Relaxed surfaces of Fe7Ir (Im-3m)

Miller indices refer to the conventional cell with roughly a = 5.8 Å. A slab's termination, or an adsorbate's site, needn't be the most stable one. Unless it was free, the lattice is the bulk crystal's, which may come from another functional.

A (211) slab (35 Fe and 5 Ir atoms, net moment 103.6 μB), relaxed in r2SCAN with the first 16 atoms held:
40
Lattice="5.0284 0 0 0 8.2114 0 0 0 24.9869" pbc="T T F"
Fe 1.676 2.053 10.716
Fe 4.19 2.053 10.716
Fe 1.676 6.159 10.716
Fe 4.19 6.159 10.716
Fe 0 0 11.901
Fe 2.514 0 11.901
Ir 0 4.106 11.901
Fe 2.514 4.106 11.901
Fe 0.838 2.053 13.086
Fe 3.352 2.053 13.086
Fe 0.838 6.159 13.086
Fe 3.352 6.159 13.086
Ir 1.676 0 14.271
Fe 4.19 0 14.271
Fe 1.676 4.106 14.271
Fe 4.19 4.106 14.271
Fe 4.112 0 7.169
Ir 1.535 4.106 7.233
Fe 4.053 4.106 7.173
Fe 1.567 0 7.274
Fe 0.021 2.039 8.299
Fe 2.545 2.077 8.278
Fe 2.545 6.134 8.278
Fe 0.021 6.172 8.299
Fe 0.834 0 9.538
Ir 3.346 0 9.519
Fe 0.832 4.106 9.523
Fe 3.361 4.106 9.521
Fe 2.545 2.054 15.444
Fe 2.545 6.157 15.444
Fe 0.029 2.052 15.454
Fe 0.029 6.159 15.454
Fe 0.812 0 16.703
Fe 3.338 0 16.659
Fe 0.858 4.106 16.694
Ir 3.379 4.106 16.708
Fe 1.891 2.032 17.711
Fe 1.891 6.179 17.711
Fe 4.433 2.01 17.75
Fe 4.433 6.201 17.75

A (310) slab (42 Fe and 6 Ir atoms, net moment 125.5 μB), relaxed in r2SCAN with the first 16 atoms held:
48
Lattice="5.8063 0 0 -2.9032 9.1806 0 0 0 24.4187" pbc="T T F"
Fe 1.452 0 10.832
Fe 4.355 0 10.832
Fe 0 4.59 10.832
Fe 2.903 4.59 10.832
Fe 1.452 2.754 11.75
Fe 4.355 2.754 11.75
Fe 0 7.344 11.75
Ir 2.903 7.344 11.75
Fe 0 0.918 12.668
Fe 2.903 0.918 12.668
Fe -1.452 5.508 12.668
Fe 1.452 5.508 12.668
Ir 0 3.672 13.586
Fe 2.903 3.672 13.586
Fe -1.452 8.263 13.586
Fe 1.452 8.263 13.586
Fe 2.902 2.826 7.272
Fe 0 2.893 7.273
Fe -1.485 7.426 7.275
Fe 1.484 7.426 7.276
Fe 1.406 0.923 8.021
Fe 4.4 0.923 8.021
Ir -0.001 5.547 8.044
Fe 2.903 5.493 8.01
Fe 1.455 3.693 8.997
Fe 4.35 3.693 8.997
Fe 0 8.299 8.988
Fe 2.903 8.26 8.994
Fe 0 1.83 9.906
Ir 2.902 1.827 9.9
Fe -1.443 6.42 9.899
Fe 1.443 6.42 9.898
Fe 1.465 1.833 14.505
Fe 4.342 1.833 14.505
Fe 0 6.432 14.531
Fe 2.903 6.449 14.5
Fe 1.461 4.598 15.422
Fe 4.346 4.598 15.422
Fe 2.903 9.173 15.448
Ir 0.001 9.157 15.479
Fe 0 2.783 16.333
Fe 2.904 2.795 16.403
Fe -1.45 7.294 16.414
Fe 1.451 7.293 16.413
Fe 1.39 0.948 17.182
Fe 4.418 0.948 17.182
Fe 0 5.322 17.189
Ir 2.904 5.44 17.212

A (321) slab (49 Fe and 7 Ir atoms, net moment 144.9 μB), relaxed in r2SCAN with the first 20 atoms held:
56
Lattice="5.0284 0 0 -1.6761 12.5431 0 0 0 25.1826" pbc="T T F"
Ir 0 2.688 11.04
Fe 2.514 2.688 11.04
Fe -0.838 8.959 11.04
Fe 1.676 8.959 11.04
Fe 0.838 0.448 11.815
Fe 3.352 0.448 11.815
Fe 0 6.72 11.815
Fe 2.514 6.72 11.815
Fe 0.838 4.48 12.591
Fe 3.352 4.48 12.591
Ir 0 10.751 12.591
Fe 2.514 10.751 12.591
Fe 1.676 2.24 13.367
Fe 4.19 2.24 13.367
Fe 0.838 8.511 13.367
Fe 3.352 8.511 13.367
Fe 0 0 14.143
Fe 2.514 0 14.143
Fe -0.838 6.272 14.143
Ir 1.676 6.272 14.143
Fe -0.175 1.373 7.295
Fe 2.303 1.382 7.261
Fe -0.903 11.67 7.928
Fe -0.194 5.344 8.045
Fe 2.292 5.322 7.996
Ir 1.613 11.684 7.974
Fe 0.87 3.165 8.662
Fe 3.376 3.154 8.703
Fe -0.043 9.422 8.736
Fe 2.466 9.401 8.654
Fe 0.865 7.189 9.433
Ir 3.37 7.179 9.42
Fe 1.626 0.911 9.501
Fe 4.149 0.899 9.505
Fe 1.655 4.934 10.267
Fe 4.17 4.928 10.278
Fe 0.832 11.196 10.26
Fe 3.355 11.181 10.253
Fe 0 4.033 14.918
Fe 2.516 4.027 14.917
Fe -0.828 10.294 14.918
Fe 1.675 10.291 14.922
Fe 0.843 1.768 15.669
Ir 3.362 1.776 15.701
Fe -0.031 8.033 15.73
Fe 2.472 8.06 15.758
Fe 3.363 5.825 16.445
Fe 0.821 5.787 16.512
Fe 2.49 12.039 16.518
Fe -0.014 12.072 16.505
Fe 1.672 3.529 17.198
Fe 4.21 3.62 17.221
Fe 0.987 9.821 17.247
Ir 3.501 9.851 17.163
Fe 0.074 1.356 17.884
Fe 2.549 1.31 17.984

A (411) slab (56 Fe and 8 Ir atoms, net moment 167 μB), relaxed in r2SCAN with the first 24 atoms held:
64
Lattice="8.2114 0 0 -4.1057 8.7095 0 0 0 24.5842" pbc="T T F"
Fe 2.053 0.968 10.581
Fe 6.159 0.968 10.581
Fe 0 5.322 10.581
Fe 4.106 5.322 10.581
Ir 0 2.903 11.266
Fe 4.106 2.903 11.266
Fe -2.053 7.258 11.266
Fe 2.053 7.258 11.266
Fe 0 0.484 11.95
Fe 4.106 0.484 11.95
Fe -2.053 4.839 11.95
Fe 2.053 4.839 11.95
Fe 2.053 2.419 12.634
Fe 6.159 2.419 12.634
Fe 0 6.774 12.634
Ir 4.106 6.774 12.634
Fe 2.053 0 13.319
Fe 6.159 0 13.319
Fe 0 4.355 13.319
Fe 4.106 4.355 13.319
Fe 0 1.935 14.003
Ir 4.106 1.935 14.003
Fe -2.053 6.29 14.003
Fe 2.053 6.29 14.003
Ir 0 0.156 7.22
Fe 4.106 0.096 7.296
Fe -1.998 4.455 7.265
Fe 1.998 4.455 7.265
Fe 4.106 6.411 7.843
Fe 2.057 1.971 7.862
Fe 6.154 1.971 7.862
Fe 0 6.276 7.854
Fe 0 3.85 8.519
Ir 4.106 3.908 8.451
Fe -2.068 8.237 8.475
Fe 2.068 8.237 8.475
Fe 0 1.435 9.235
Fe 4.106 1.487 9.208
Fe -2.057 5.816 9.204
Fe 2.057 5.816 9.204
Fe 2.057 3.384 9.887
Fe 6.154 3.384 9.887
Ir 0 7.741 9.886
Fe 4.106 7.734 9.906
Fe 2.053 3.865 14.706
Fe 6.158 3.865 14.706
Fe 0 8.22 14.684
Fe 4.106 8.227 14.703
Fe 2.035 1.433 15.35
Fe 6.176 1.433 15.35
Ir 0 5.791 15.416
Fe 4.106 5.815 15.36
Fe 0 3.397 16.137
Fe -2.028 7.744 16.105
Fe 2.028 7.744 16.105
Fe 4.106 3.418 16.154
Ir 0 0.931 16.731
Fe 4.106 0.94 16.683
Fe -2.141 5.221 16.697
Fe 2.141 5.221 16.697
Fe 4.106 7.173 17.31
Fe 2.045 2.621 17.357
Fe 6.167 2.621 17.357
Fe 0 7.253 17.374
